Relaxed crystal structures

Cu2NiAl (F-43m), relaxed in r2SCAN:
{"group": "F-43m", "cell": {"a": 5.713}, "sites": [["Al", "4a", 0, 0, 0], ["Cu", "4b", 0.5, 0.5, 0.5], ["Ni", "4c", 0.25, 0.25, 0.25], ["Cu", "4d", 0.75, 0.75, 0.75]]}

FeCuAl2 (Fm-3m), relaxed in r2SCAN:
{"group": "Fm-3m", "cell": {"a": 5.86}, "sites": [["Fe", "4a", 0, 0, 0], ["Cu", "4b", 0.5, 0.5, 0.5], ["Al", "8c", 0.25, 0.25, 0.25]]}

NiCuBe2 (Fm-3m), relaxed in r2SCAN:
{"group": "Fm-3m", "cell": {"a": 5.265}, "sites": [["Ni", "4a", 0, 0, 0], ["Cu", "4b", 0.5, 0.5, 0.5], ["Be", "8c", 0.25, 0.25, 0.25]]}

Cu2NiAl (P4/mmm), relaxed in r2SCAN:
{"group": "P4/mmm", "cell": {"a": 3.531, "c": 3.728}, "sites": [["Cu", "2e", 0, 0.5, 0.5], ["Ni", "1a", 0, 0, 0], ["Al", "1c", 0.5, 0.5, 0]]}

Cu2NiAl (P4mm), relaxed in r2SCAN:
{"group": "P4mm", "cell": {"a": 2.879, "c": 11.235}, "sites": [["Ni", "1a", 0, 0, 0], ["Al", "1b", 0.5, 0.5, 0.1183], ["Ni", "1a", 0, 0, 0.2476], ["Al", "1b", 0.5, 0.5, 0.3726], ["Cu", "1a", 0, 0, 0.5048], ["Cu", "1b", 0.5, 0.5, 0.63], ["Cu", "1a", 0, 0, 0.7541], ["Cu", "1b", 0.5, 0.5, 0.8744]]}

Cu2NiAl (Pmma), relaxed in r2SCAN:
{"group": "Pmma", "cell": {"a": 4.059, "b": 2.737, "c": 8.4}, "sites": [["Cu", "2e", 0.25, 0, 0.1001], ["Cu", "2f", 0.25, 0.5, 0.8512], ["Ni", "2e", 0.25, 0, 0.6012], ["Al", "2f", 0.25, 0.5, 0.3579]]}
